Relaxed surfaces of RaBeAsO4F (Cc)

Miller indices refer to the conventional cell with roughly a = 7.1 Å, b = 7.1 Å, c = 9.3 Å, beta = 111.4°. A slab's termination, or an adsorbate's site, needn't be the most stable one. Unless it was free, the lattice is the bulk crystal's, which may come from another functional.

A (010) slab (6 As, 6 Be, 6 F, 24 O and 6 Ra atoms), relaxed in r2SCAN+rVV10:
48
Lattice="7.1122 0 0 3.4469 8.6818 0 0 0 27.3727" pbc="T T F"
O 7.453 3.127 8.109
O 2.879 1.959 8.935
As 1.552 2.934 9.209
Ra 5.089 3.823 9.277
Be 8.755 5.854 9.389
O 2.276 4.48 9.542
F 7.3 6.125 9.466
O 9.785 7.009 9.473
F 5.832 1.278 10.064
O 7.982 2.573 10.753
Ra 3.529 0.062 10.903
As 3.368 7.148 11.008
Be 7.012 1.351 11.071
O 4.172 8.635 11.145
O 4.574 5.962 11.229
O 4.057 2.835 11.669
O 9.256 7.03 12.142
O 6.365 1.607 12.569
Be 5.246 5.718 12.705
As 5.25 2.842 12.84
O 6.083 4.322 12.77
Ra 1.809 4.103 12.907
O 6.247 6.974 13.015
F 2.414 1.287 13.566
F 4.138 5.628 13.807
O 4.524 2.633 14.358
As 6.973 7.183 14.533
Ra 3.533 8.444 14.465
O 7.807 8.663 14.603
Be 3.523 1.377 14.668
O 8.088 5.948 14.804
O 7.532 2.69 15.23
O 5.78 7.176 15.704
O 2.851 1.621 16.144
O 2.449 4.294 16.227
Be 8.736 5.692 16.301
As 1.644 2.807 16.364
Ra 5.252 4.402 16.47
O 9.705 6.914 16.62
F 7.556 5.618 17.308
O 0.553 0.139 17.83
F 5.576 1.784 17.906
O 8.062 2.668 17.899
Be 7.031 1.513 17.984
Ra 6.813 8.164 18.095
As 3.275 7.275 18.163
O 4.603 6.3 18.438
O 9.176 7.467 19.264

A (010) slab (10 As, 10 Be, 10 F, 40 O and 10 Ra atoms), relaxed in r2SCAN+rVV10 with the first 32 atoms held:
80
Lattice="7.1122 0 0 3.4469 8.6818 0 0 0 34.4676" pbc="T T F"
F 4.09 5.628 13.957
O 4.452 2.637 14.226
Be 3.448 1.407 14.538
O 4.291 0.02 14.599
Ra 3.453 8.666 14.577
As 6.892 7.233 14.664
O 8.015 5.996 14.94
O 7.569 2.924 15.055
O 5.736 7.265 15.865
O 2.736 1.655 15.98
As 1.613 2.892 16.256
Ra 5.285 4.325 16.344
O 2.458 4.361 16.321
Be 8.727 5.748 16.382
O 9.732 6.978 16.694
F 5.923 1.287 16.963
F 7.646 5.628 17.505
O 8.008 2.637 17.773
O 0.735 0.02 18.146
Be 7.004 1.407 18.085
Ra 7.009 8.666 18.124
As 3.336 7.233 18.211
O 4.459 5.996 18.487
O 4.012 2.924 18.602
O 9.292 7.265 19.413
O 6.292 1.655 19.528
As 5.169 2.892 19.804
Ra 1.729 4.325 19.891
O 6.015 4.361 19.869
Be 5.171 5.748 19.93
O 6.176 6.978 20.242
F 2.367 1.287 20.511
O 7.428 3.155 8.055
O 2.84 1.974 8.916
As 1.524 2.969 9.162
Ra 5.064 3.869 9.216
Be 8.713 5.881 9.407
O 2.262 4.517 9.464
F 7.251 6.11 9.536
O 9.702 7.056 9.554
F 5.799 1.326 10.017
O 7.933 2.655 10.709
Ra 3.494 0.102 10.949
Be 6.985 1.411 11.02
O 0.703 0.019 11.108
As 3.314 7.229 11.073
O 4.476 6.01 11.335
O 4.024 2.918 11.568
O 9.223 7.166 12.235
O 6.324 1.663 12.505
As 5.209 2.902 12.743
Ra 1.768 4.248 12.841
O 6.029 4.385 12.774
Be 5.165 5.771 12.808
O 6.168 6.999 13.144
F 2.365 1.305 13.421
F 4.089 5.646 21.046
O 4.444 2.658 21.323
Ra 3.492 8.589 21.627
O 4.306 0.044 21.693
Be 3.442 1.43 21.66
As 6.932 7.243 21.725
O 8.048 6.004 21.963
O 7.5 2.825 22.233
O 5.748 7.259 22.9
O 2.752 1.669 23.133
As 1.591 2.888 23.395
O 2.427 4.359 23.359
Be 8.708 5.752 23.448
Ra 5.217 4.443 23.518
O 9.657 6.996 23.759
F 7.523 5.667 24.45
F 5.528 1.77 24.932
O 7.979 2.715 24.913
O 0.539 0.176 25.004
Be 6.989 1.541 25.061
As 3.247 7.31 25.305
Ra 6.787 8.209 25.252
O 4.564 6.315 25.551
O 9.151 7.496 26.412
